Relaxed structures from a DFT study of these cases:
- the reaction [C2H3O2]* + Mo(CO)6 → [C2H3O2]Mo(CO)5* + CO at a full inhibitor layer of acetic acid (bound by AcOH + NH2* → C2H3O2* + NH3; 4.3 per nm²), less one molecule per cell, on amorphous Si3N4 with 4.3 NH2 and 4.3 NH per nm²
- the reaction Mo(CO)6 → MoC6O6(NH2)* (in which the surface's Si-N bond parts, with what it took from the surface in brackets) at a full inhibitor layer of acetic acid (bound by AcOH + NH2* → C2H3O2* + NH3; 4.3 per nm²), less one molecule per cell, on amorphous Si3N4 with 4.3 NH2 and 4.3 NH per nm²
- the reaction Mo(CO)6 → Mo(CO)5* + CO at a full inhibitor layer of acetic acid (bound by AcOH + NH2* → C2H3O2* + NH3; 4.3 per nm²), less one molecule per cell, on amorphous Si3N4 with 4.3 NH2 and 4.3 NH per nm²
- Mo(CO)6 adsorbed on a full inhibitor layer of acetic acid (bound by AcOH + NH2* → C2H3O2* + NH3; 4.3 per nm²), less one molecule per cell, on amorphous Si3N4 with 4.3 NH2 and 4.3 NH per nm²
- Mo(CO)6 adsorbed on a full inhibitor layer of acetic acid (bound by AcOH + NH2* → C2H3O2* + NH3; 4.3 per nm²) on amorphous Si3N4 with 4.3 NH2 and 4.3 NH per nm²
- the reaction Mo(CO)6 → Mo(CO)5* + CO at a full inhibitor layer of acetic acid (bound by AcOH + NH2* → C2H3O2* + NH3; 4.3 per nm²) on amorphous Si3N4 with 4.3 NH2 and 4.3 NH per nm²
- the reaction Mo(CO)6 → MoC6O6(NH2)* (in which the surface's Si-N bond parts, with what it took from the surface in brackets) at a full inhibitor layer of acetic acid (bound by AcOH + NH2* → C2H3O2* + NH3; 4.3 per nm²) on amorphous Si3N4 with 4.3 NH2 and 4.3 NH per nm²
- the reaction [C2H3O2]* + Mo(CO)6 → [C2H3O2]Mo(CO)5* + CO at a full inhibitor layer of acetic acid (bound by AcOH + NH2* → C2H3O2* + NH3; 4.3 per nm²) on amorphous Si3N4 with 4.3 NH2 and 4.3 NH per nm²

They can include metastable forms and reference structures, such as a clean host or a free molecule. Learned potentials proposed many of the starting structures, and made any amorphous part.

A slab (C10H33N41O10Si31), relaxed in r2SCAN+rVV10 with the first 39 atoms held:
125
Lattice="10.7284 0 0 0.5929 10.8538 0 0 0 25" pbc="T T F"
H 2.188 4.547 6
H 5.754 2.33 6.18
H 10.494 4.261 6.169
H 3.997 7.335 6.398
H 6.981 8.052 6.418
H 3.483 2.948 6.589
H 6.258 10.457 6.727
H 5.228 4.859 6.786
Si 1.007 4.577 6.898
H 1.956 8.568 7.009
H 10.335 1.802 7.179
N 3.734 6.919 7.282
Si 5.192 1.868 7.478
N 3.711 2.662 7.536
N 8.811 6.255 7.483
H 2.967 10.382 7.474
N 5.474 0.144 7.553
H 8.732 0.884 7.606
H 11.187 8.916 7.608
N 0.959 6.191 7.706
Si 7.428 7.49 7.714
N 8.138 0.096 7.828
Si 4.791 5.75 7.882
Si 2.231 7.385 7.867
N 10.335 8.554 8.019
N 1.193 3.546 8.275
Si 10.277 6.88 8.401
N 3.258 10.443 8.433
Si 10.619 2.415 8.501
N 6.178 6.616 8.522
Si 6.697 0.455 8.707
N 6.376 2.136 8.839
Si 2.889 3.427 8.774
Si 9.291 9.658 8.783
Si 8.696 4.95 8.914
N 7.897 8.588 8.904
N 9.094 3.269 8.985
N 3.942 4.813 9.137
N 2.371 7.853 9.543
Si 2.261 0.793 9.616
N 0.539 1.148 9.575
Si 3.481 9.259 9.635
Si 7.491 3.038 9.841
N 9.796 5.961 9.792
N 7.27 4.746 9.883
N 3.081 2.263 9.987
N 4.975 8.626 10.003
Si 6.627 8.923 10.024
Si 6.416 6.201 10.215
N 7.103 10.53 10.339
N 9.644 10.524 10.307
Si 3.934 5.085 10.831
N 3.414 10.557 10.809
Si 10.518 0.266 10.901
Si 1.975 7.065 11.102
N 7.019 7.603 11.097
N 5.009 6.286 11.241
N 2.303 5.332 11.274
N 7.769 2.503 11.483
Si 10.033 5.747 11.457
Si 8.424 10.3 11.501
Si 3.667 2.453 11.599
N 4.663 3.793 11.637
Si 4.722 7.945 11.636
N 0.966 9.688 11.614
N 0.392 7.045 11.745
N 10.509 4.106 11.837
N 4.745 1.257 12.146
N 3.043 7.999 12.134
N 10.462 1.358 12.29
Si 9.416 2.761 12.284
Si 1.445 4.233 12.334
N 8.988 8.834 12.328
Si 4.371 10.711 12.261
Si 10.658 8.56 12.421
Si 6.434 1.706 12.499
N 2.218 2.696 12.545
N 8.713 6.009 12.517
Si 7.951 7.502 12.498
H 4.888 4.101 12.581
N 5.221 9.28 12.63
Si 2.146 9.362 12.841
N 7.28 0.282 12.857
Si 1.278 1.394 13.199
H 8.622 5.421 13.339
H 5.944 9.321 13.331
N 2.925 10.847 13.304
H 7.772 0.228 13.745
O 6.262 2.679 13.859
O 9.059 3.163 13.858
O 1.345 4.951 13.866
O 7.041 7.684 13.886
N 0.875 8.784 13.871
O 3.561 5.109 14.199
C 2.424 5.294 14.58
H 0.974 8.07 14.577
O 0.844 1.806 14.735
C 6.761 6.864 14.918
O 5.225 1.05 15.026
C 5.63 2.187 14.961
C 8.955 2.522 15.045
O 7.362 5.838 15.121
H 4.728 7.347 15.125
O 8.629 1.366 15.154
C 5.631 7.39 15.74
H 5.844 4.17 15.77
H 2.821 0.146 15.926
C 1.609 1.853 15.863
C 2.09 5.958 15.883
H 2.52 6.962 15.89
H 10.251 3.866 16.041
H 5.806 8.435 15.999
C 5.512 3.182 16.069
H 1.018 6.007 16.054
C 9.261 3.432 16.187
H 8.541 4.25 16.193
O 1.936 2.914 16.329
H 1.719 10.668 16.289
H 4.474 3.202 16.403
C 1.938 0.521 16.451
H 5.493 6.782 16.63
H 2.56 5.391 16.685
H 6.121 2.821 16.902
H 9.224 2.878 17.121
H 2.174 0.635 17.506

A slab (C16H33MoN41O16Si31), relaxed in r2SCAN+rVV10 with the first 39 atoms held:
138
Lattice="10.7284 0 0 0.5929 10.8538 0 0 0 27.5" pbc="T T F"
H 2.188 4.547 6
H 5.754 2.33 6.18
H 10.494 4.261 6.169
H 3.997 7.335 6.398
H 6.981 8.052 6.417
H 3.483 2.948 6.589
H 6.258 10.457 6.727
H 5.228 4.859 6.786
Si 1.007 4.577 6.898
H 1.956 8.568 7.009
H 10.335 1.802 7.178
N 3.734 6.919 7.282
Si 5.192 1.868 7.478
N 3.711 2.662 7.536
N 8.811 6.255 7.483
H 2.967 10.382 7.474
N 5.474 0.144 7.553
H 8.732 0.884 7.605
H 11.187 8.916 7.608
N 0.959 6.191 7.706
Si 7.428 7.49 7.714
N 8.138 0.096 7.828
Si 4.791 5.75 7.882
Si 2.231 7.385 7.867
N 10.335 8.554 8.019
N 1.193 3.546 8.275
Si 10.277 6.88 8.401
N 3.258 10.443 8.433
Si 10.619 2.415 8.501
N 6.178 6.616 8.522
Si 6.697 0.455 8.707
N 6.376 2.136 8.839
Si 2.889 3.427 8.774
Si 9.291 9.658 8.783
Si 8.696 4.95 8.914
N 7.897 8.588 8.904
N 9.094 3.269 8.985
N 3.942 4.813 9.137
N 2.371 7.853 9.543
Si 2.235 0.794 9.618
N 0.519 1.124 9.61
Si 3.475 9.261 9.626
Si 7.499 3.037 9.834
N 9.798 5.969 9.797
N 7.265 4.741 9.871
N 3.067 2.26 9.989
N 4.973 8.661 10.006
Si 6.632 8.916 10.019
Si 6.394 6.184 10.201
N 7.127 10.528 10.319
N 9.708 10.44 10.352
Si 3.909 5.106 10.823
N 3.352 10.54 10.813
Si 10.535 0.239 11.016
Si 1.963 7.096 11.12
N 6.99 7.573 11.062
N 4.98 6.304 11.214
N 2.284 5.37 11.266
N 7.808 2.502 11.461
Si 10.026 5.756 11.463
Si 8.413 10.293 11.499
Si 3.68 2.483 11.591
N 4.669 3.824 11.609
Si 4.726 7.953 11.629
N 10.529 4.133 11.848
N 11.108 7.076 11.773
N 0.866 9.698 12.041
N 4.789 1.289 12.09
N 3.039 8.024 12.139
Si 4.419 10.749 12.204
N 10.521 1.402 12.324
Si 9.447 2.784 12.3
N 8.854 8.81 12.294
Si 1.459 4.276 12.356
Si 6.477 1.741 12.481
N 8.69 6 12.506
Si 7.852 7.458 12.497
Si 10.492 8.485 12.516
N 2.253 2.751 12.563
H 4.884 4.131 12.557
N 5.262 9.312 12.58
N 7.335 0.333 12.839
Si 2.283 9.395 12.954
Si 1.344 1.443 13.231
N 2.443 0.077 13.275
H 8.729 5.491 13.385
H 5.77 9.269 13.452
H 7.609 0.089 13.782
O 6.3 2.766 13.797
O 6.815 7.492 13.799
O 9.088 3.19 13.859
O 1.389 4.999 13.876
O 3.619 5.075 14.095
O 10.511 8.267 14.185
C 2.512 5.267 14.565
N 1.825 8.983 14.628
O 0.951 1.749 14.799
C 5.759 2.259 14.938
O 5.392 1.109 15.01
C 6.924 6.909 15.02
C 8.966 2.551 15.062
C 0.62 8.675 15.129
O 8.658 1.391 15.154
O 7.888 6.259 15.336
H 2.466 9.35 15.32
H 4.883 6.611 15.391
O 7.876 9.54 15.742
H 3.329 0.519 15.762
C 1.832 2.004 15.828
H 2.495 6.928 15.84
H 6.336 4.096 15.892
C 2.28 5.863 15.907
C 5.715 7.149 15.855
H 5.471 8.212 15.869
C 5.657 3.26 16.039
H 4.631 3.639 16.048
H 8.735 4.426 16.027
O 1.995 3.131 16.205
C 9.243 3.479 16.185
H 10.315 3.693 16.192
H 1.257 5.722 16.235
C 8.838 9.3 16.322
C 2.513 0.82 16.422
H 2.405 10.85 16.532
H 2.967 5.422 16.625
H 5.874 6.787 16.867
H 5.844 2.764 16.99
H 8.964 3.031 17.133
Mo 10.615 8.902 17.236
H 2.923 1.092 17.391
C 10.322 0.044 17.453
C 10.13 6.934 17.532
O 10.459 1.142 17.761
O 9.834 5.886 17.886
C 1.789 8.568 17.863
O 2.896 8.413 18.14
C 9.866 9.101 19.102
O 9.432 9.21 20.158

A slab (C10H33N41O10Si31), relaxed in r2SCAN+rVV10 with the first 39 atoms held:
125
Lattice="10.7284 0 0 0.5929 10.8538 0 0 0 25" pbc="T T F"
H 2.188 4.547 6
H 5.754 2.33 6.18
H 10.494 4.261 6.169
H 3.997 7.335 6.398
H 6.981 8.052 6.418
H 3.483 2.948 6.589
H 6.258 10.457 6.727
H 5.228 4.859 6.786
Si 1.007 4.577 6.898
H 1.956 8.568 7.009
H 10.335 1.802 7.179
N 3.734 6.919 7.282
Si 5.192 1.868 7.478
N 3.711 2.662 7.536
N 8.811 6.255 7.483
H 2.967 10.382 7.474
N 5.474 0.144 7.553
H 8.732 0.884 7.606
H 11.187 8.916 7.608
N 0.959 6.191 7.706
Si 7.428 7.49 7.714
N 8.138 0.096 7.828
Si 4.791 5.75 7.882
Si 2.231 7.385 7.867
N 10.335 8.554 8.019
N 1.193 3.546 8.275
Si 10.277 6.88 8.401
N 3.258 10.443 8.433
Si 10.619 2.415 8.501
N 6.178 6.616 8.522
Si 6.697 0.455 8.707
N 6.376 2.136 8.839
Si 2.889 3.427 8.774
Si 9.291 9.658 8.783
Si 8.696 4.95 8.914
N 7.897 8.588 8.904
N 9.094 3.269 8.985
N 3.942 4.813 9.137
N 2.371 7.853 9.543
Si 2.26 0.793 9.617
N 0.537 1.143 9.574
Si 3.484 9.26 9.635
Si 7.493 3.037 9.837
N 9.796 5.962 9.79
N 7.269 4.743 9.878
N 3.081 2.263 9.989
N 4.978 8.63 10.016
Si 6.634 8.919 10.033
Si 6.419 6.199 10.213
N 7.105 10.529 10.344
N 9.642 10.507 10.316
Si 3.932 5.092 10.829
N 3.416 10.559 10.809
Si 10.515 0.26 10.902
Si 1.967 7.068 11.103
N 7.047 7.587 11.082
N 5.011 6.29 11.237
N 2.299 5.336 11.272
N 7.775 2.502 11.474
Si 10.03 5.748 11.451
Si 8.421 10.296 11.516
Si 3.668 2.456 11.602
N 4.66 3.799 11.634
Si 4.705 7.941 11.64
N 0.961 9.686 11.626
N 11.112 7.048 11.749
N 10.509 4.105 11.818
N 3.035 7.995 12.14
N 4.749 1.264 12.161
N 10.466 1.36 12.284
Si 9.418 2.762 12.275
Si 1.44 4.23 12.321
Si 4.381 10.712 12.258
Si 10.65 8.56 12.439
N 8.974 8.833 12.369
Si 6.444 1.719 12.499
N 2.217 2.698 12.546
N 8.705 5.991 12.51
Si 7.94 7.487 12.503
H 4.905 4.105 12.572
N 5.252 9.283 12.603
Si 2.146 9.362 12.847
N 7.3 0.306 12.864
Si 1.281 1.392 13.192
N 2.938 10.843 13.31
H 8.744 5.469 13.379
H 5.787 9.238 13.456
H 7.738 0.203 13.772
O 6.285 2.732 13.827
O 9.082 3.176 13.852
O 1.314 4.938 13.858
O 6.948 7.562 13.854
N 0.878 8.788 13.881
O 3.517 5.221 14.175
C 2.373 5.334 14.568
H 0.973 8.092 14.606
O 0.824 1.746 14.734
C 5.707 2.263 14.971
O 5.342 1.12 15.093
C 9.002 2.566 15.058
C 7.066 6.966 15.057
O 8.61 1.437 15.212
O 8.049 6.346 15.389
H 5.008 6.651 15.386
H 4.785 4.014 15.68
C 1.618 1.793 15.844
C 2.013 5.937 15.892
C 5.838 7.161 15.885
H 5.592 8.224 15.94
C 5.576 3.333 16.003
H 10.448 3.817 15.963
H 0.942 6.111 15.985
H 2.569 6.865 16.031
O 2.254 2.777 16.117
H 6.497 3.911 16.075
H 2.579 10.593 16.059
C 9.428 3.482 16.158
H 8.805 4.378 16.16
C 1.54 0.542 16.651
H 2.326 5.237 16.669
H 0.493 0.275 16.807
H 5.986 6.752 16.881
H 5.307 2.894 16.959
H 9.367 2.969 17.114
H 2.069 0.659 17.593

A slab (C15H33MoN41O15Si31), relaxed in r2SCAN+rVV10 with the first 39 atoms held:
136
Lattice="10.7284 0 0 0.5929 10.8538 0 0 0 27.5" pbc="T T F"
H 2.188 4.547 6
H 5.754 2.33 6.18
H 10.494 4.261 6.169
H 3.997 7.335 6.398
H 6.981 8.052 6.417
H 3.483 2.948 6.589
H 6.258 10.457 6.727
H 5.228 4.859 6.786
Si 1.007 4.577 6.898
H 1.956 8.568 7.009
H 10.335 1.802 7.178
N 3.734 6.919 7.282
Si 5.192 1.868 7.478
N 3.711 2.662 7.536
N 8.811 6.255 7.483
H 2.967 10.382 7.474
N 5.474 0.144 7.553
H 8.732 0.884 7.605
H 11.187 8.916 7.608
N 0.959 6.191 7.706
Si 7.428 7.49 7.714
N 8.138 0.096 7.828
Si 4.791 5.75 7.882
Si 2.231 7.385 7.867
N 10.335 8.554 8.019
N 1.193 3.546 8.275
Si 10.277 6.88 8.401
N 3.258 10.443 8.433
Si 10.619 2.415 8.501
N 6.178 6.616 8.522
Si 6.697 0.455 8.707
N 6.376 2.136 8.839
Si 2.889 3.427 8.774
Si 9.291 9.658 8.783
Si 8.696 4.95 8.914
N 7.897 8.588 8.904
N 9.094 3.269 8.985
N 3.942 4.813 9.137
N 2.371 7.853 9.543
Si 2.259 0.793 9.617
N 0.535 1.137 9.571
Si 3.485 9.259 9.636
Si 7.495 3.04 9.828
N 9.801 5.959 9.785
N 7.267 4.743 9.873
N 3.08 2.263 9.992
N 4.979 8.632 10.025
Si 6.636 8.916 10.038
Si 6.419 6.199 10.213
N 9.641 10.496 10.322
N 7.104 10.53 10.351
Si 3.927 5.094 10.828
N 3.423 10.56 10.806
Si 10.516 0.251 10.903
Si 1.962 7.074 11.109
N 7.053 7.582 11.079
N 5.009 6.289 11.237
N 2.294 5.339 11.273
Si 10.03 5.749 11.445
N 7.778 2.501 11.461
Si 8.42 10.291 11.526
Si 3.66 2.456 11.609
N 4.653 3.798 11.63
Si 4.698 7.938 11.644
N 0.961 9.68 11.635
N 10.511 4.104 11.811
N 11.107 7.05 11.756
N 3.032 7.996 12.147
N 4.748 1.267 12.18
N 10.466 1.359 12.275
Si 9.425 2.762 12.266
Si 1.437 4.231 12.321
Si 4.383 10.705 12.255
N 8.961 8.831 12.388
Si 6.448 1.724 12.468
N 2.209 2.697 12.55
N 8.697 5.978 12.487
Si 7.931 7.475 12.508
Si 10.642 8.561 12.457
H 4.899 4.113 12.564
N 5.269 9.278 12.604
N 7.308 0.324 12.87
Si 2.142 9.361 12.868
Si 1.283 1.383 13.192
N 2.946 10.844 13.305
H 8.765 5.485 13.372
H 5.681 9.186 13.522
H 7.753 0.227 13.775
O 6.283 2.809 13.763
O 9.088 3.179 13.844
O 1.313 4.907 13.874
O 6.935 7.481 13.867
N 0.869 8.8 13.891
O 3.516 5.234 14.14
C 2.384 5.287 14.58
O 0.743 1.641 14.734
H 0.944 8.178 14.68
C 5.81 2.439 14.948
C 7.115 6.787 15.013
C 8.999 2.614 15.067
O 5.519 1.27 15.169
O 8.518 1.522 15.259
O 8.13 6.175 15.254
H 5.025 6.668 15.385
H 4.989 4.283 15.491
O 8.494 9.247 15.849
C 1.493 1.781 15.857
O 2.519 2.414 15.87
C 5.683 3.554 15.914
H 10.503 3.865 15.883
C 5.946 6.89 15.927
H 6.649 4.047 16.032
C 2.047 5.764 15.958
H 1.004 6.063 16.041
O 3.558 9.198 15.994
C 9.5 3.524 16.139
H 8.883 4.423 16.168
H 2.709 6.58 16.243
C 7.568 9.825 16.2
H 5.885 7.918 16.286
C 4.464 9.841 16.297
H 2.224 4.93 16.643
H 6.072 6.231 16.78
H 10.55 0.909 16.879
H 5.311 3.198 16.87
C 0.887 1.069 17.024
Mo 5.448 0.043 17.053
H 1.363 0.087 17.087
H 9.483 3.023 17.101
H 1.098 1.604 17.947
C 6.953 1.075 17.976
C 4.171 1.181 18.165
C 6.063 9.63 18.546
O 7.781 1.604 18.564
O 3.533 1.787 18.9
O 6.078 8.861 19.407

A slab (C14H32MoN42O14Si31), relaxed in r2SCAN+rVV10 with the first 39 atoms held:
134
Lattice="10.7284 0 0 0.5929 10.8538 0 0 0 27.5" pbc="T T F"
H 2.188 4.547 6
H 5.754 2.33 6.18
H 10.494 4.261 6.169
H 3.997 7.335 6.398
H 6.981 8.052 6.417
H 3.483 2.948 6.589
H 6.258 10.457 6.727
H 5.228 4.859 6.786
Si 1.007 4.577 6.898
H 1.956 8.568 7.009
H 10.335 1.802 7.178
N 3.734 6.919 7.282
Si 5.192 1.868 7.478
N 3.711 2.662 7.536
N 8.811 6.255 7.483
H 2.967 10.382 7.474
N 5.474 0.144 7.553
H 8.732 0.884 7.605
H 11.187 8.916 7.608
N 0.959 6.191 7.706
Si 7.428 7.49 7.714
N 8.138 0.096 7.828
Si 4.791 5.75 7.882
Si 2.231 7.385 7.867
N 10.335 8.554 8.019
N 1.193 3.546 8.275
Si 10.277 6.88 8.401
N 3.258 10.443 8.433
Si 10.619 2.415 8.501
N 6.178 6.616 8.522
Si 6.697 0.455 8.707
N 6.376 2.136 8.839
Si 2.889 3.427 8.774
Si 9.291 9.658 8.783
Si 8.696 4.95 8.914
N 7.897 8.588 8.904
N 9.094 3.269 8.985
N 3.942 4.813 9.137
N 2.371 7.853 9.543
Si 2.261 0.796 9.618
N 0.54 1.146 9.571
Si 3.483 9.261 9.634
Si 7.492 3.033 9.838
N 9.795 5.963 9.789
N 7.271 4.741 9.882
N 3.082 2.265 9.996
N 4.979 8.637 10.024
Si 6.638 8.916 10.034
Si 6.421 6.195 10.212
N 7.107 10.526 10.338
N 9.647 10.523 10.314
Si 3.934 5.086 10.832
N 3.413 10.557 10.811
Si 10.519 0.281 10.908
Si 1.966 7.063 11.101
N 7.053 7.58 11.076
N 5.011 6.29 11.238
N 2.3 5.336 11.273
Si 10.035 5.746 11.449
N 7.757 2.477 11.464
Si 8.428 10.324 11.505
Si 3.666 2.453 11.615
N 4.66 3.795 11.641
Si 4.697 7.94 11.633
N 0.953 9.696 11.627
N 11.11 7.054 11.741
N 10.517 4.116 11.828
N 3.031 7.992 12.143
N 4.745 1.255 12.173
N 10.483 1.365 12.291
Si 9.417 2.769 12.338
Si 1.441 4.233 12.328
Si 4.376 10.707 12.26
Si 10.641 8.566 12.423
N 8.959 8.851 12.369
Si 6.448 1.726 12.502
N 8.713 6.004 12.509
Si 7.937 7.492 12.5
N 2.215 2.699 12.561
H 4.893 4.105 12.583
N 5.269 9.276 12.604
Si 2.14 9.363 12.838
N 7.387 0.368 12.878
Si 1.29 1.388 13.209
N 2.936 10.832 13.315
H 8.734 5.498 13.387
H 5.615 9.175 13.548
H 7.833 10.692 13.724
O 6.215 2.703 13.858
O 1.388 4.919 13.888
O 7.032 7.617 13.912
N 0.88 8.756 13.876
N 9.049 3.09 13.976
O 3.607 5.209 14.122
H 8.224 3.642 14.173
H 1.041 7.954 14.468
H 9.036 2.266 14.56
C 2.484 5.24 14.58
O 0.736 1.694 14.757
O 7.179 5.606 14.925
C 6.699 6.71 14.858
C 5.768 2.124 15.004
O 5.593 0.93 15.097
H 4.709 7.246 15.266
O 9.741 6.861 15.489
O 2.596 2.548 15.695
H 4.957 3.935 15.734
C 1.426 2.262 15.762
C 5.667 7.257 15.794
O 8.537 0.482 15.861
C 2.191 5.68 15.987
C 5.575 3.115 16.099
H 2.327 6.763 16.056
H 5.89 8.29 16.066
H 1.178 5.425 16.287
C 9.931 7.652 16.292
H 6.544 3.544 16.364
C 9.533 10.508 16.535
H 10.428 3.124 16.641
O 2.487 9.615 16.633
H 2.914 5.214 16.655
H 5.589 6.628 16.677
C 0.547 2.508 16.951
H 5.112 2.63 16.952
C 1.432 9.413 17.016
H 0.141 1.561 17.309
H 1.109 2.993 17.745
Mo 10.273 9.036 17.761
C 8.39 8.673 18.489
C 11.052 7.542 18.932
O 7.339 8.467 18.886
C 10.591 10.407 19.259
O 0.767 6.696 19.559
O 10.165 0.314 20.094

A slab (C14H32MoN42O14Si31), relaxed in r2SCAN+rVV10 with the first 39 atoms held:
134
Lattice="10.7284 0 0 0.5929 10.8538 0 0 0 27.5" pbc="T T F"
H 2.188 4.547 6
H 5.754 2.33 6.18
H 10.494 4.261 6.169
H 3.997 7.335 6.398
H 6.981 8.052 6.417
H 3.483 2.948 6.589
H 6.258 10.457 6.727
H 5.228 4.859 6.786
Si 1.007 4.577 6.898
H 1.956 8.568 7.009
H 10.335 1.802 7.178
N 3.734 6.919 7.282
Si 5.192 1.868 7.478
N 3.711 2.662 7.536
N 8.811 6.255 7.483
H 2.967 10.382 7.474
N 5.474 0.144 7.553
H 8.732 0.884 7.605
H 11.187 8.916 7.608
N 0.959 6.191 7.706
Si 7.428 7.49 7.714
N 8.138 0.096 7.828
Si 4.791 5.75 7.882
Si 2.231 7.385 7.867
N 10.335 8.554 8.019
N 1.193 3.546 8.275
Si 10.277 6.88 8.401
N 3.258 10.443 8.433
Si 10.619 2.415 8.501
N 6.178 6.616 8.522
Si 6.697 0.455 8.707
N 6.376 2.136 8.839
Si 2.889 3.427 8.774
Si 9.291 9.658 8.783
Si 8.696 4.95 8.914
N 7.897 8.588 8.904
N 9.094 3.269 8.985
N 3.942 4.813 9.137
N 2.371 7.853 9.543
Si 2.26 0.796 9.616
N 0.541 1.142 9.562
Si 3.48 9.261 9.634
Si 7.488 3.035 9.84
N 9.798 5.962 9.786
N 7.272 4.743 9.887
N 3.079 2.268 10
N 4.976 8.637 10.014
Si 6.633 8.921 10.03
Si 6.422 6.201 10.214
N 7.107 10.53 10.337
N 9.649 10.52 10.306
Si 3.942 5.085 10.832
N 3.408 10.559 10.812
Si 10.517 0.279 10.898
Si 1.976 7.067 11.102
N 7.03 7.595 11.089
N 5.012 6.289 11.238
N 2.317 5.341 11.289
Si 10.04 5.749 11.449
N 7.743 2.473 11.472
Si 8.435 10.304 11.497
Si 3.665 2.455 11.618
Si 4.712 7.944 11.631
N 0.953 9.699 11.628
N 4.665 3.794 11.651
N 0.391 7.054 11.732
N 10.539 4.109 11.795
N 3.039 8 12.14
N 4.735 1.254 12.183
N 10.468 1.379 12.262
Si 9.402 2.795 12.312
Si 1.445 4.236 12.323
N 8.967 8.835 12.348
Si 4.36 10.707 12.265
Si 10.644 8.559 12.418
Si 6.439 1.691 12.49
N 8.737 6.016 12.517
Si 7.94 7.484 12.506
N 2.223 2.701 12.576
H 4.907 4.111 12.588
N 5.249 9.286 12.609
Si 2.134 9.361 12.843
N 7.378 0.337 12.865
Si 1.257 1.394 13.187
H 8.582 5.306 13.237
N 2.916 10.846 13.318
H 5.741 9.221 13.487
H 7.909 10.694 13.74
O 6.253 2.625 13.889
N 8.964 3.331 13.86
O 1.331 4.91 13.886
O 7.038 7.672 13.908
N 0.87 8.759 13.872
H 8.048 3.162 14.237
O 3.54 5.081 14.276
H 1.011 7.983 14.503
H 9.671 3.329 14.581
O 0.679 1.776 14.698
C 2.392 5.191 14.654
O 6.799 5.568 14.679
C 6.554 6.741 14.77
C 5.884 2.03 15.05
O 5.591 0.857 15.117
H 3.169 2.619 15.213
H 4.72 7.623 15.338
O 8.615 0.852 15.73
H 3.04 0.958 15.735
O 9.404 7.232 15.764
C 5.676 7.37 15.807
C 1.233 2.074 15.893
C 2.719 1.972 15.972
H 5.312 3.857 15.967
C 2 5.621 16.036
H 1.305 6.46 15.992
C 5.916 2.979 16.2
H 6.111 8.298 16.18
H 6.937 3.346 16.333
C 9.069 0.086 16.44
H 1.463 4.809 16.534
C 9.749 8.06 16.477
O 2.572 9.479 16.493
H 2.882 5.893 16.61
H 5.496 6.669 16.617
O 0.515 2.403 16.805
C 1.511 9.518 16.918
H 3.057 2.259 16.964
H 5.577 2.479 17.102
Mo 10.366 9.522 17.762
C 8.516 9.495 18.649
C 10.38 0.175 19.041
C 11.006 8.095 19.085
O 7.481 9.465 19.13
O 10.712 0.996 19.756
O 0.639 7.29 19.811

A slab (C14H32MoN42O14Si31), relaxed in r2SCAN+rVV10 with the first 39 atoms held:
134
Lattice="10.7284 0 0 0.5929 10.8538 0 0 0 27.5" pbc="T T F"
H 2.188 4.547 6
H 5.754 2.33 6.18
H 10.494 4.261 6.169
H 3.997 7.335 6.398
H 6.981 8.052 6.417
H 3.483 2.948 6.589
H 6.258 10.457 6.727
H 5.228 4.859 6.786
Si 1.007 4.577 6.898
H 1.956 8.568 7.009
H 10.335 1.802 7.178
N 3.734 6.919 7.282
Si 5.192 1.868 7.478
N 3.711 2.662 7.536
N 8.811 6.255 7.483
H 2.967 10.382 7.474
N 5.474 0.144 7.553
H 8.732 0.884 7.605
H 11.187 8.916 7.608
N 0.959 6.191 7.706
Si 7.428 7.49 7.714
N 8.138 0.096 7.828
Si 4.791 5.75 7.882
Si 2.231 7.385 7.867
N 10.335 8.554 8.019
N 1.193 3.546 8.275
Si 10.277 6.88 8.401
N 3.258 10.443 8.433
Si 10.619 2.415 8.501
N 6.178 6.616 8.522
Si 6.697 0.455 8.707
N 6.376 2.136 8.839
Si 2.889 3.427 8.774
Si 9.291 9.658 8.783
Si 8.696 4.95 8.914
N 7.897 8.588 8.904
N 9.094 3.269 8.985
N 3.942 4.813 9.137
N 2.371 7.853 9.543
Si 2.26 0.797 9.614
N 0.539 1.138 9.563
Si 3.482 9.261 9.635
Si 7.498 3.032 9.831
N 9.801 5.959 9.785
N 7.27 4.739 9.882
N 3.083 2.264 9.997
N 4.978 8.641 10.027
Si 6.638 8.917 10.036
Si 6.42 6.197 10.212
N 7.103 10.531 10.345
N 9.644 10.514 10.318
Si 3.929 5.093 10.828
N 3.415 10.564 10.808
Si 10.524 0.26 10.9
Si 1.959 7.076 11.109
N 7.042 7.584 11.078
N 5.008 6.29 11.235
N 2.302 5.344 11.288
N 7.777 2.458 11.447
Si 10.028 5.747 11.448
Si 8.425 10.326 11.517
Si 3.665 2.454 11.616
N 4.655 3.797 11.631
Si 4.7 7.939 11.638
N 0.954 9.677 11.624
N 11.101 7.055 11.748
N 10.52 4.107 11.806
N 3.031 7.997 12.149
N 4.741 1.263 12.215
N 10.488 1.357 12.269
Si 9.422 2.772 12.306
Si 1.437 4.232 12.318
Si 4.371 10.704 12.256
Si 10.626 8.565 12.439
N 8.943 8.846 12.372
Si 6.454 1.742 12.486
N 8.707 5.997 12.498
Si 7.924 7.48 12.506
N 2.22 2.702 12.563
H 4.938 4.101 12.559
N 5.271 9.283 12.605
N 7.393 0.393 12.891
Si 2.128 9.357 12.856
Si 1.275 1.387 13.198
H 8.616 5.345 13.273
N 2.932 10.833 13.313
H 5.583 9.147 13.557
O 6.266 2.844 13.744
H 7.871 10.727 13.749
O 6.912 7.498 13.846
N 9.037 3.244 13.909
O 1.273 4.903 13.873
N 0.85 8.796 13.884
O 3.444 5.268 14.313
H 9.839 3.606 14.413
H 8.603 2.551 14.503
C 2.277 5.334 14.646
H 0.94 8.116 14.624
O 0.789 1.782 14.736
H 3.357 2.664 14.928
C 6.148 2.493 15.04
C 7.179 7.042 15.093
O 6.147 1.337 15.403
O 8.239 6.562 15.408
O 8.367 9.574 15.405
H 3.255 1.026 15.545
H 5.114 6.784 15.541
H 5.247 4.334 15.588
C 2.977 2.059 15.756
C 1.489 2.183 15.827
H 6.99 4.254 15.842
C 6.059 3.688 15.929
H 0.786 6.252 15.898
C 1.798 5.852 15.968
C 6.001 7.229 15.997
H 5.811 8.3 16.114
H 2.497 6.588 16.362
C 8.968 9.806 16.35
H 3.417 2.385 16.694
H 1.75 5.009 16.665
O 2.077 10.136 16.662
O 0.889 2.604 16.783
H 5.909 3.381 16.96
H 6.199 6.786 16.97
C 1.041 10.233 17.136
O 8.668 2.456 17.324
C 8.975 1.393 17.597
Mo 9.942 10.27 18.072
C 10.218 8.279 18.473
O 10.37 7.164 18.669
C 8.138 10.197 19.045
O 7.127 10.131 19.572
C 10.876 10.839 19.823
O 0.066 0.309 20.789
